Relaxed structures: Pbam Y4C5(010) on Fm-3m Na2O(110)

5 cells of Y4C5(010) on 6 of Na2O(110), with [100] along [1-1-2]; the film is strained by +3.3% and +1.8% in the plane and −0.9% along its normal. The learned potential PET-MAD placed the film on the substrate, for up to three pairs of terminations. DFT then relaxed up to 6 Å on each side of the interface, with the rest of the substrate held and the rest of the film rigid, and the same atoms of each slab alone.

The interface (50 C, 120 Na, 60 O and 40 Y atoms), relaxed in r2SCAN+rVV10:
270
Lattice="3.8615 5.461 0 -15.446 10.922 0 0 0 43.2" pbc="T T F"
Na 0.003 1.464 6.706
Na -3.86 3.99 6.709
Na 0.002 3.99 6.709
Na -7.72 6.925 6.706
Na -3.859 6.925 6.706
Na 0.003 6.925 6.706
Na -11.583 9.451 6.709
Na -7.721 9.451 6.709
Na -3.86 9.451 6.709
Na -11.582 12.386 6.706
Na -7.72 12.386 6.706
Na -11.583 14.912 6.709
O -1.929 2.729 6.861
O -9.652 8.19 6.861
O -5.79 8.19 6.861
O -1.929 8.19 6.861
O -13.514 13.651 6.861
O -9.652 13.651 6.861
O 0 -0.001 8.597
O -7.723 5.46 8.597
O -3.861 5.46 8.597
O 0 5.46 8.597
O -11.585 10.921 8.597
O -7.723 10.921 8.597
Na -5.792 4.098 8.681
Na -1.931 4.098 8.681
Na 1.931 4.098 8.681
Na -5.791 6.821 8.682
Na -1.93 6.821 8.682
Na 1.932 6.821 8.682
Na -13.515 9.559 8.681
Na -9.654 9.559 8.681
Na -5.792 9.559 8.681
Na -13.514 12.282 8.682
Na -9.653 12.282 8.682
Na -5.791 12.282 8.682
Na 0 1.367 10.592
O -1.929 2.73 10.61
O 1.932 2.73 10.61
Na -3.862 4.093 10.592
Na 0 4.093 10.592
Na -7.723 6.829 10.592
Na -3.861 6.829 10.592
Na 0 6.828 10.592
O -9.652 8.191 10.61
O -5.791 8.191 10.61
O -1.929 8.191 10.61
Na -11.585 9.554 10.592
Na -7.723 9.554 10.592
Na -3.862 9.554 10.592
Na -11.584 12.29 10.592
Na -7.723 12.29 10.592
O -9.652 13.652 10.61
Na -11.585 15.015 10.592
O 0 0 12.512
Na -1.931 1.365 12.512
Na -5.792 4.096 12.512
Na -1.931 4.096 12.512
Na 1.931 4.096 12.512
O -7.723 5.461 12.512
O -3.861 5.461 12.512
O 0 5.461 12.512
Na -9.654 6.826 12.512
Na -5.792 6.826 12.512
Na -1.931 6.826 12.512
Na -13.515 9.557 12.512
Na -9.654 9.557 12.512
Na -5.792 9.557 12.512
O -11.585 10.922 12.512
O -7.723 10.922 12.512
Na -13.515 12.287 12.512
Na -9.654 12.287 12.512
Na 0 1.365 14.443
O -1.931 2.731 14.443
O 1.931 2.731 14.443
Na -3.861 4.096 14.443
Na 0 4.096 14.443
Na -7.723 6.826 14.443
Na -3.861 6.826 14.443
Na 0 6.826 14.443
O -9.654 8.192 14.443
O -5.792 8.191 14.443
O -1.931 8.191 14.443
Na -11.585 9.557 14.443
Na -7.723 9.557 14.443
Na -3.861 9.557 14.443
Na -11.585 12.287 14.443
Na -7.723 12.287 14.443
O -9.654 13.652 14.443
Na -11.585 15.018 14.443
O 0 0 16.373
Na -1.931 1.365 16.373
Na -5.792 4.096 16.373
Na -1.931 4.096 16.373
Na 1.931 4.096 16.373
O -7.723 5.461 16.373
O -3.861 5.461 16.373
O 0 5.461 16.373
Na -9.654 6.826 16.373
Na -5.792 6.826 16.373
Na -1.931 6.826 16.373
Na -13.515 9.557 16.373
Na -9.654 9.557 16.373
Na -5.792 9.557 16.373
O -11.585 10.922 16.373
O -7.723 10.922 16.373
Na -13.515 12.287 16.373
Na -9.654 12.287 16.373
Na 0 1.365 18.304
O -1.931 2.731 18.304
O 1.931 2.731 18.304
Na -3.861 4.096 18.304
Na 0 4.096 18.304
Na -7.723 6.826 18.304
Na -3.861 6.826 18.304
Na 0 6.826 18.304
O -9.654 8.192 18.304
O -5.792 8.191 18.304
O -1.931 8.191 18.304
Na -11.585 9.557 18.304
Na -7.723 9.557 18.304
Na -3.861 9.557 18.304
Na -11.585 12.287 18.304
Na -7.723 12.287 18.304
O -9.654 13.652 18.304
Na -11.585 15.018 18.304
O -3.889 10.904 20.142
Na -9.612 6.82 20.195
Na -5.834 6.807 20.168
Na -5.856 9.543 20.221
Na -13.454 9.577 20.205
Na -2.022 9.566 20.169
O -15.408 10.962 20.21
Na -9.643 12.275 20.184
Na -1.812 4.079 20.278
O -3.882 5.389 20.253
Na 1.881 6.79 20.286
Na -9.653 9.566 20.32
O -7.722 10.919 20.255
O -11.579 10.964 20.282
Na -13.484 12.335 20.264
Na 1.94 4.136 20.388
O -0.009 5.442 20.354
Na -1.97 6.786 20.359
Na -3.913 3.684 21.702
O -5.831 8.093 22.006
Na -3.905 9.444 21.965
Na -7.644 12.394 21.965
Na 0.014 1.414 22.101
Na -7.812 6.742 22.145
Na -11.46 12.372 22.144
O -9.535 13.627 22.073
O -9.714 8.214 22.196
O -1.955 8.173 22.206
Na -11.307 15.117 22.185
O -2.046 2.61 22.291
Na -4.241 6.596 22.282
Na -7.654 9.368 22.347
Na -11.622 9.657 22.344
O -13.375 13.806 22.323
Na 0.045 6.568 22.502
Na -0.135 3.92 22.594
O -4.066 10.702 23.783
O -15.043 11.149 23.867
Na -2.233 6.885 23.993
Na -5.193 8.826 24.127
Na -13.221 12.389 24.095
Na -9.545 12.761 24.096
Na -2.938 3.882 24.209
Na -5.962 4.271 24.205
Na 2.598 4.3 24.318
O -1.029 5.058 24.315
Na -9.711 9.132 24.336
O -11.179 11.068 24.316
O -4.34 6.031 24.589
O -7.386 9.344 24.646
Na -6.008 11.354 24.592
Na -6.866 6.883 24.701
Na -1.075 1.606 24.788
Na -13.632 10.029 25.074
C -1.554 7.87 26.138
C -8.171 12.124 26.175
C -11.375 13.868 26.187
Y -0.86 5.017 26.371
C 1.626 5.383 26.375
Y -10.804 11.438 26.378
Y -4.206 6.655 26.591
Y -7.444 9.355 26.678
C -4.782 8.908 26.865
C -0.609 2.59 27.044
C -9.952 9.227 27.126
Y 1.794 2.669 27.267
C -6.818 6.912 27.263
C -5.141 10.054 27.348
C -13.091 11.134 27.263
C -1.666 7.468 27.352
C -8.094 11.844 27.428
C -11.163 13.934 27.491
C 1.316 5.234 27.638
C -2.858 4.868 27.943
Y 3.751 5.434 27.942
Y -3.06 2.302 28.01
Y -2.648 9.811 27.961
Y -8.685 14.231 28.006
Y -9.461 6.741 28.062
C -4.102 4.814 28.324
C -0.564 2.549 28.373
C -9.925 9.303 28.428
C -6.738 7.135 28.54
C -12.785 11.534 28.505
Y -2.214 6.809 29.726
Y -5.408 9.015 29.79
Y -8.478 11.227 29.808
Y -11.5 13.379 29.844
Y 0.807 4.741 29.864
C -2.968 9.204 30.241
C 3.333 4.895 30.314
C 0.209 7.117 30.276
C -6.005 11.456 30.287
C -9.072 13.632 30.288
Y -1.123 1.842 30.768
Y -4.327 4.024 30.775
Y -7.396 6.202 30.798
Y -10.466 8.422 30.804
Y -13.537 10.611 30.8
C 0.211 3.833 32.128
C -2.878 6.018 32.128
C -5.967 8.202 32.128
C -9.057 10.386 32.128
C -12.146 12.571 32.128
Y 2.901 4.356 32.632
Y -0.189 6.54 32.632
Y -3.278 8.725 32.632
Y -6.367 10.909 32.632
Y -9.456 13.094 32.632
C -1.567 1.314 33.08
C -4.656 3.498 33.08
C -7.745 5.682 33.08
C -10.835 7.867 33.08
C -13.924 10.051 33.08
C 0.397 4.088 33.422
C -2.693 6.272 33.422
C -5.782 8.457 33.422
C -8.871 10.641 33.422
C -11.96 12.826 33.422
Y 0.965 1.616 33.757
Y -2.124 3.8 33.757
Y -5.213 5.984 33.757
Y -8.303 8.169 33.757
Y -11.392 10.353 33.757
C -1.628 1.218 34.414
C -4.718 3.402 34.414
C -7.807 5.587 34.414
C -10.896 7.771 34.414
C -13.985 9.955 34.414
Y 0.737 4.575 35.681
Y -2.352 6.76 35.681
Y -5.441 8.944 35.681
Y -8.53 11.129 35.681
Y -11.62 13.313 35.681
C 1.35 2.154 36.065
C -1.739 4.339 36.065
C -4.828 6.523 36.065
C -7.918 8.708 36.065
C -11.007 10.892 36.065
Y -1.045 2.052 36.568
Y -4.135 4.237 36.568
Y -7.224 6.421 36.568
Y -10.313 8.605 36.568
Y -13.402 10.79 36.568

The strained slab of Pbam Y4C5(010) alone (50 C and 40 Y atoms), relaxed in r2SCAN+rVV10:
90
Lattice="3.8615 5.461 0 -15.446 10.922 0 0 0 24" pbc="T T F"
C 0.85 4.729 6.808
C -2.24 6.914 6.808
C -5.329 9.098 6.808
C -8.418 11.282 6.808
C -11.507 13.467 6.808
Y 1.509 2.419 7.48
Y -1.58 4.603 7.48
Y -4.669 6.787 7.479
Y -7.758 8.972 7.48
Y -10.848 11.156 7.48
C 0.964 4.944 8.076
C -2.125 7.128 8.076
C -5.214 9.312 8.076
C -8.303 11.497 8.076
C -11.393 13.681 8.076
C -1.005 2.148 8.291
C -4.094 4.333 8.291
C -7.184 6.517 8.291
C -10.273 8.701 8.291
C -13.362 10.886 8.291
Y 3.435 5.155 8.494
Y 0.346 7.34 8.494
Y -2.744 9.524 8.494
Y -5.833 11.709 8.494
Y -8.922 13.893 8.494
C -0.476 2.882 9.242
C -3.565 5.067 9.242
C -6.654 7.251 9.242
C -9.743 9.435 9.242
C -12.833 11.62 9.242
Y 0.704 4.572 10.48
Y -2.386 6.756 10.48
Y -5.475 8.94 10.48
Y -8.564 11.125 10.48
Y -11.653 13.309 10.48
C 3.205 4.83 10.864
C 0.115 7.015 10.864
C -2.974 9.199 10.864
C -6.063 11.384 10.864
C -9.152 13.568 10.864
Y -1.294 1.745 11.358
Y -4.383 3.929 11.358
Y -7.472 6.114 11.358
Y -10.561 8.298 11.358
Y -13.65 10.482 11.358
C 0.15 3.787 12.752
C -2.939 5.971 12.752
C -6.029 8.156 12.752
C -9.118 10.34 12.752
C -12.207 12.524 12.752
Y 2.839 4.31 13.256
Y -0.25 6.494 13.256
Y -3.339 8.678 13.256
Y -6.428 10.863 13.256
Y -9.518 13.047 13.256
C -1.628 1.267 13.704
C -4.717 3.452 13.704
C -7.807 5.636 13.704
C -10.896 7.821 13.704
C -13.985 10.005 13.704
C 0.335 4.042 14.046
C -2.754 6.226 14.046
C -5.843 8.411 14.046
C -8.932 10.595 14.046
C -12.021 12.779 14.046
Y 0.904 1.569 14.381
Y -2.185 3.754 14.381
Y -5.274 5.938 14.381
Y -8.364 8.123 14.381
Y -11.453 10.307 14.381
C 2.172 6.633 15.038
C -0.917 8.817 15.038
C -4.007 11.002 15.038
C -7.096 13.186 15.038
C -10.185 15.37 15.038
Y 0.676 4.529 16.305
Y -2.413 6.713 16.305
Y -5.502 8.898 16.305
Y -8.592 11.082 16.305
Y -11.681 13.267 16.305
C 1.289 2.108 16.69
C -1.8 4.293 16.69
C -4.89 6.477 16.69
C -7.979 8.661 16.69
C -11.068 10.846 16.69
Y -1.106 2.006 17.192
Y -4.196 4.19 17.192
Y -7.285 6.375 17.192
Y -10.374 8.559 17.192
Y -13.463 10.743 17.192

The interface (50 C, 120 Na, 60 O and 40 Y atoms), relaxed in r2SCAN+rVV10:
270
Lattice="3.8615 5.461 0 -15.446 10.922 0 0 0 44.8" pbc="T T F"
Na 0.003 1.464 7.22
Na -3.86 3.99 7.223
Na 0.002 3.99 7.223
Na -7.72 6.925 7.22
Na -3.859 6.925 7.22
Na 0.003 6.925 7.22
Na -11.583 9.451 7.223
Na -7.721 9.451 7.223
Na -3.86 9.451 7.223
Na -11.582 12.386 7.22
Na -7.72 12.386 7.22
Na -11.583 14.912 7.223
O -1.929 2.729 7.375
O -9.652 8.19 7.375
O -5.79 8.19 7.375
O -1.929 8.19 7.375
O -13.514 13.651 7.375
O -9.652 13.651 7.375
O 0 -0.001 9.111
O -7.723 5.46 9.111
O -3.861 5.46 9.111
O 0 5.46 9.111
O -11.585 10.921 9.111
O -7.723 10.921 9.111
Na -5.792 4.098 9.195
Na -1.931 4.098 9.195
Na 1.931 4.098 9.195
Na -5.791 6.821 9.196
Na -1.93 6.821 9.196
Na 1.932 6.821 9.196
Na -13.515 9.559 9.195
Na -9.654 9.559 9.195
Na -5.792 9.559 9.195
Na -13.514 12.282 9.196
Na -9.653 12.282 9.196
Na -5.791 12.282 9.196
Na 0 1.367 11.106
O -1.929 2.73 11.124
O 1.932 2.73 11.124
Na -3.862 4.093 11.106
Na 0 4.093 11.106
Na -7.723 6.829 11.106
Na -3.861 6.829 11.106
Na 0 6.828 11.106
O -9.652 8.191 11.124
O -5.791 8.191 11.124
O -1.929 8.191 11.124
Na -11.585 9.554 11.106
Na -7.723 9.554 11.106
Na -3.862 9.554 11.106
Na -11.584 12.29 11.106
Na -7.723 12.29 11.106
O -9.652 13.652 11.124
Na -11.585 15.015 11.106
O 0 0 13.026
Na -1.931 1.365 13.026
Na -5.792 4.096 13.026
Na -1.931 4.096 13.026
Na 1.931 4.096 13.026
O -7.723 5.461 13.026
O -3.861 5.461 13.026
O 0 5.461 13.026
Na -9.654 6.826 13.026
Na -5.792 6.826 13.026
Na -1.931 6.826 13.026
Na -13.515 9.557 13.026
Na -9.654 9.557 13.026
Na -5.792 9.557 13.026
O -11.585 10.922 13.026
O -7.723 10.922 13.026
Na -13.515 12.287 13.026
Na -9.654 12.287 13.026
Na 0 1.365 14.956
O -1.931 2.731 14.956
O 1.931 2.731 14.956
Na -3.861 4.096 14.956
Na 0 4.096 14.956
Na -7.723 6.826 14.956
Na -3.861 6.826 14.956
Na 0 6.826 14.956
O -9.654 8.192 14.956
O -5.792 8.191 14.956
O -1.931 8.191 14.956
Na -11.585 9.557 14.956
Na -7.723 9.557 14.956
Na -3.861 9.557 14.956
Na -11.585 12.287 14.956
Na -7.723 12.287 14.956
O -9.654 13.652 14.956
Na -11.585 15.018 14.956
O 0 0 16.887
Na -1.931 1.365 16.887
Na -5.792 4.096 16.887
Na -1.931 4.096 16.887
Na 1.931 4.096 16.887
O -7.723 5.461 16.887
O -3.861 5.461 16.887
O 0 5.461 16.887
Na -9.654 6.826 16.887
Na -5.792 6.826 16.887
Na -1.931 6.826 16.887
Na -13.515 9.557 16.887
Na -9.654 9.557 16.887
Na -5.792 9.557 16.887
O -11.585 10.922 16.887
O -7.723 10.922 16.887
Na -13.515 12.287 16.887
Na -9.654 12.287 16.887
Na 0 1.365 18.818
O -1.931 2.731 18.818
O 1.931 2.731 18.818
Na -3.861 4.096 18.818
Na 0 4.096 18.818
Na -7.723 6.826 18.818
Na -3.861 6.826 18.818
Na 0 6.826 18.818
O -9.654 8.192 18.818
O -5.792 8.191 18.818
O -1.931 8.191 18.818
Na -11.585 9.557 18.818
Na -7.723 9.557 18.818
Na -3.861 9.557 18.818
Na -11.585 12.287 18.818
Na -7.723 12.287 18.818
O -9.654 13.652 18.818
Na -11.585 15.018 18.818
O -11.579 16.373 20.648
Na -1.844 1.332 20.731
Na 1.836 4.087 20.709
O -7.671 5.482 20.746
Na -9.624 9.526 20.716
Na -13.501 12.254 20.708
Na -5.745 12.252 20.728
Na -9.639 14.993 20.726
Na -5.73 4.104 20.767
O -0.035 5.47 20.761
Na -2.04 6.807 20.751
Na -5.734 6.86 20.789
Na -5.861 9.584 20.808
O -11.582 10.867 20.808
O -7.743 10.911 20.793
Na -9.69 12.242 20.806
Na -1.938 4.085 20.865
O -3.87 5.45 20.868
Na -0.005 7.045 22.312
Na -11.627 14.961 22.401
O 1.882 2.707 22.499
Na -3.811 9.527 22.526
O -9.625 8.091 22.625
Na -11.557 9.366 22.564
Na 0.061 1.312 22.66
Na -7.591 6.925 22.677
O -1.94 8.161 22.73
Na -7.584 12.261 22.668
O -9.602 13.545 22.691
O -1.995 2.679 22.825
O -5.778 8.384 22.788
Na -7.984 9.579 22.843
Na 0.019 3.981 22.891
Na -3.849 6.822 22.915
Na -11.734 12.323 22.855
Na -3.919 4.115 22.968
O -11.716 16.154 24.255
Na 2.287 3.515 24.578
Na 1.888 6.297 24.641
Na -1.044 6.607 24.724
Na -6.083 9.835 24.745
Na -9.369 12.257 24.702
Na -10.405 14.484 24.694
Na -1.975 3.749 25.022
Na -9.043 7.977 25.026
O -3.14 5.884 25.057
Na -3.194 8.386 25.054
O -8.492 10.26 25.106
O 0.284 4.605 25.168
O -11.701 12.454 25.194
Na -14.158 11.945 25.306
Na -5.344 5.425 25.387
Na -11.263 10.117 25.441
O -4.596 9.558 26.44
Y 0.373 4.03 27.228
Y -2.788 5.926 27.207
Y -8.672 10.35 27.251
Y -11.758 12.62 27.31
Y -5.751 8.119 27.48
C -1.941 3.699 27.8
C -5.112 5.774 27.849
C -8.225 8.037 27.792
C -14.255 12.52 27.788
C -11.108 10.339 27.884
Y -7.666 5.468 28.06
Y -1.279 1.301 28.23
Y -4.442 3.308 28.21
Y -10.688 7.886 28.232
Y -13.637 10.055 28.267
C 1.278 5.004 29.565
C -1.909 7.039 29.576
C -5.092 9.076 29.614
C -8.019 11.489 29.579
C -11.041 13.76 29.608
Y -1.652 4.145 30.129
Y -7.852 8.445 30.143
Y -13.951 12.959 30.091
Y -4.783 6.235 30.16
Y -10.857 10.725 30.174
C -7.263 6.032 30.397
C -0.972 1.779 30.482
C -4.106 3.876 30.458
C -10.291 8.316 30.484
C -13.327 10.559 30.508
C 0.895 4.463 30.717
C -11.44 13.214 30.75
C -2.231 6.584 30.775
C -8.365 10.976 30.751
C -5.331 8.745 30.875
Y 0.316 6.904 31.283
Y -2.817 9.024 31.278
Y -5.889 11.226 31.279
Y -8.927 13.484 31.292
Y -12.008 15.691 31.278
C -7.169 6.141 31.713
C -0.935 1.864 31.808
C -4.058 3.99 31.782
C -10.212 8.381 31.809
C -13.277 10.617 31.834
Y 0.513 3.899 33.157
Y -2.577 6.084 33.157
Y -5.666 8.268 33.157
Y -8.755 10.453 33.157
Y -11.844 12.637 33.157
C -0.129 6.273 33.67
C -3.218 8.457 33.67
C -6.307 10.642 33.67
C -9.396 12.826 33.67
C -12.486 15.011 33.67
Y -1.475 1.093 34.051
Y -4.564 3.277 34.051
Y -7.654 5.462 34.051
Y -10.743 7.646 34.051
Y -13.832 9.831 34.051
C -0.278 2.787 35.303
C -3.367 4.971 35.303
C -6.456 7.155 35.303
C -9.545 9.34 35.303
C -12.635 11.524 35.303
Y -0.357 5.951 36.048
Y -3.446 8.136 36.048
Y -6.535 10.32 36.048
Y -9.624 12.505 36.048
Y -12.713 14.689 36.048
C 0.233 3.504 36.296
C -2.856 5.688 36.296
C -5.946 7.873 36.296
C -9.035 10.057 36.296
C -12.124 12.242 36.296
C 2.146 6.215 36.465
C -0.943 8.399 36.465
C -4.032 10.584 36.465
C -7.121 12.768 36.465
C -10.211 14.953 36.465
Y -2.279 3.232 36.937
Y -5.368 5.416 36.937
Y -8.457 7.601 36.937
Y -11.546 9.785 36.937
Y -14.635 11.97 36.937
C 2.299 6.433 37.727
C -0.79 8.617 37.727
C -3.879 10.802 37.727
C -6.968 12.986 37.727
C -10.058 15.171 37.727

The strained slab of Pbam Y4C5(010) alone (50 C and 40 Y atoms), relaxed in r2SCAN+rVV10:
90
Lattice="3.8615 5.461 0 -15.446 10.922 0 0 0 24" pbc="T T F"
Y 0.299 3.523 6.8
Y -2.786 5.712 6.801
Y -5.874 7.903 6.802
Y -8.96 10.09 6.803
Y -12.053 12.268 6.802
C -2.087 3.427 7.274
C -5.171 5.618 7.273
C -8.253 7.811 7.272
C -11.346 9.996 7.272
C -14.444 12.166 7.274
Y -1.462 1.034 7.712
Y -4.547 3.22 7.714
Y -7.632 5.408 7.713
Y -10.723 7.596 7.716
Y -13.816 9.777 7.713
C 0.895 4.369 8.957
C -2.19 6.552 8.959
C -5.277 8.74 8.962
C -8.367 10.929 8.964
C -11.462 13.111 8.961
Y -1.659 4.031 9.611
Y -4.746 6.217 9.61
Y -7.835 8.403 9.611
Y -10.926 10.588 9.611
Y -14.016 12.769 9.611
C -1.107 1.535 9.997
C -4.195 3.722 9.997
C -7.282 5.91 9.997
C -10.369 8.096 9.997
C -13.461 10.276 9.996
C 0.883 4.35 10.295
C -2.206 6.535 10.297
C -5.295 8.721 10.299
C -8.383 10.905 10.3
C -11.472 13.088 10.298
Y 0.254 6.738 10.741
Y -2.835 8.924 10.741
Y -5.922 11.11 10.742
Y -9.011 13.293 10.742
Y -12.101 15.475 10.741
C -0.808 1.958 11.217
C -3.897 4.142 11.218
C -6.986 6.328 11.216
C -10.073 8.514 11.217
C -13.165 10.695 11.217
Y 0.546 3.872 12.616
Y -2.543 6.056 12.616
Y -5.632 8.24 12.616
Y -8.721 10.425 12.616
Y -11.81 12.609 12.616
C -0.095 6.245 13.129
C -3.184 8.43 13.129
C -6.273 10.614 13.129
C -9.363 12.798 13.129
C -12.452 14.983 13.129
Y -1.441 1.065 13.51
Y -4.53 3.25 13.51
Y -7.62 5.434 13.51
Y -10.709 7.619 13.51
Y -13.798 9.803 13.51
C -0.244 2.759 14.761
C -3.333 4.943 14.761
C -6.422 7.128 14.761
C -9.511 9.312 14.761
C -12.601 11.497 14.761
Y -0.323 5.924 15.507
Y -3.412 8.108 15.507
Y -6.501 10.293 15.507
Y -9.59 12.477 15.507
Y -12.68 14.661 15.507
C 0.267 3.476 15.755
C -2.823 5.661 15.755
C -5.912 7.845 15.755
C -9.001 10.03 15.755
C -12.09 12.214 15.755
C 2.18 6.187 15.923
C -0.909 8.372 15.923
C -3.998 10.556 15.923
C -7.087 12.741 15.923
C -10.177 14.925 15.923
Y -2.245 3.204 16.395
Y -5.334 5.389 16.395
Y -8.423 7.573 16.395
Y -11.512 9.758 16.395
Y -14.601 11.942 16.395
C 2.333 6.405 17.185
C -0.756 8.59 17.185
C -3.845 10.774 17.185
C -6.935 12.958 17.185
C -10.024 15.143 17.185
